Relaxed crystal structures

Hf3H2Te2 (I41/acd), relaxed in r2SCAN:
{"group": "I4_1/acd", "origin": 2, "cell": {"a": 5.281, "c": 37.371}, "sites": [["Hf", "16d", 0, 0.25, 0.0786], ["Hf", "8a", 0, 0.25, 0.375], ["Te", "16d", 0, 0.25, 0.293], ["H", "16f", 0.1377, 0.3877, 0.125]]}

Hf3H2S2 (I41/acd), relaxed in r2SCAN:
{"group": "I4_1/acd", "origin": 2, "cell": {"a": 5.078, "c": 29.38}, "sites": [["Hf", "16d", 0, 0.25, 0.0599], ["Hf", "8a", 0, 0.25, 0.375], ["S", "16d", 0, 0.25, 0.2856], ["H", "16f", 0.1254, 0.3754, 0.125]]}

Hf3H2S2 (I-4m2), relaxed in r2SCAN:
{"group": "I-4m2", "cell": {"a": 3.393, "c": 17.122}, "sites": [["Hf", "2a", 0, 0, 0], ["Hf", "4e", 0, 0, 0.3661], ["S", "4e", 0, 0, 0.1909], ["H", "4f", 0, 0.5, 0.064]]}

La2HfN2S2 (I41/acd), relaxed in r2SCAN:
{"group": "I4_1/acd", "origin": 2, "cell": {"a": 5.973, "c": 30.193}, "sites": [["La", "16d", 0, 0.25, 0.0643], ["Hf", "8a", 0, 0.25, 0.375], ["S", "16d", 0, 0.25, 0.2888], ["N", "16f", 0.1949, 0.4449, 0.125]]}

La2TaN2S2 (I4/mmm), relaxed in r2SCAN:
{"group": "I4/mmm", "cell": {"a": 4.148, "c": 14.737}, "sites": [["La", "4e", 0, 0, 0.3786], ["Ta", "2a", 0, 0, 0], ["N", "4c", 0, 0.5, 0], ["S", "4e", 0, 0, 0.1739]]}

Y2HfN2Se2 (I41/acd), relaxed in r2SCAN:
{"group": "I4_1/acd", "origin": 2, "cell": {"a": 5.858, "c": 30.498}, "sites": [["Y", "16d", 0, 0.25, 0.0685], ["Hf", "8a", 0, 0.25, 0.375], ["Se", "16d", 0, 0.25, 0.2867], ["N", "16f", 0.1819, 0.4319, 0.125]]}

Y2WC2Se2 (I4/mmm), relaxed in r2SCAN:
{"group": "I4/mmm", "cell": {"a": 4.07, "c": 15.267}, "sites": [["Y", "4e", 0, 0, 0.3905], ["W", "2a", 0, 0, 0], ["C", "4c", 0, 0.5, 0], ["Se", "4e", 0, 0, 0.1755]]}

Y2TiN2Se2 (I41/acd), relaxed in r2SCAN:
{"group": "I4_1/acd", "origin": 2, "cell": {"a": 5.625, "c": 30.739}, "sites": [["Y", "16d", 0, 0.25, 0.0705], ["Ti", "8a", 0, 0.25, 0.375], ["Se", "16d", 0, 0.25, 0.2882], ["N", "16f", 0.204, 0.454, 0.125]]}

Lu2VN2S2 (I41/acd), relaxed in r2SCAN:
{"group": "I4_1/acd", "origin": 2, "cell": {"a": 5.39, "c": 28.742}, "sites": [["Lu", "16d", 0, 0.25, 0.0666], ["V", "8a", 0, 0.25, 0.375], ["S", "16d", 0, 0.25, 0.2878], ["N", "16f", 0.2013, 0.4513, 0.125]]}

Th2TiC2Se2 (I4/mmm), relaxed in r2SCAN:
{"group": "I4/mmm", "cell": {"a": 4.177, "c": 15.231}, "sites": [["Th", "4e", 0, 0, 0.392], ["Ti", "2a", 0, 0, 0], ["C", "4c", 0, 0.5, 0], ["Se", "4e", 0, 0, 0.179]]}

Th2HfC2Se2 (I41/acd), relaxed in r2SCAN:
{"group": "I4_1/acd", "origin": 2, "cell": {"a": 6.106, "c": 31.363}, "sites": [["Th", "16d", 0, 0.25, 0.069], ["Hf", "8a", 0, 0.25, 0.375], ["Se", "16d", 0, 0.25, 0.2868], ["C", "16f", 0.1862, 0.4362, 0.125]]}

Th2HfC2Se2 (I4/mmm), relaxed in r2SCAN:
{"group": "I4/mmm", "cell": {"a": 4.334, "c": 15.048}, "sites": [["Th", "4e", 0, 0, 0.3914], ["Hf", "2a", 0, 0, 0], ["C", "4c", 0, 0.5, 0], ["Se", "4e", 0, 0, 0.1826]]}
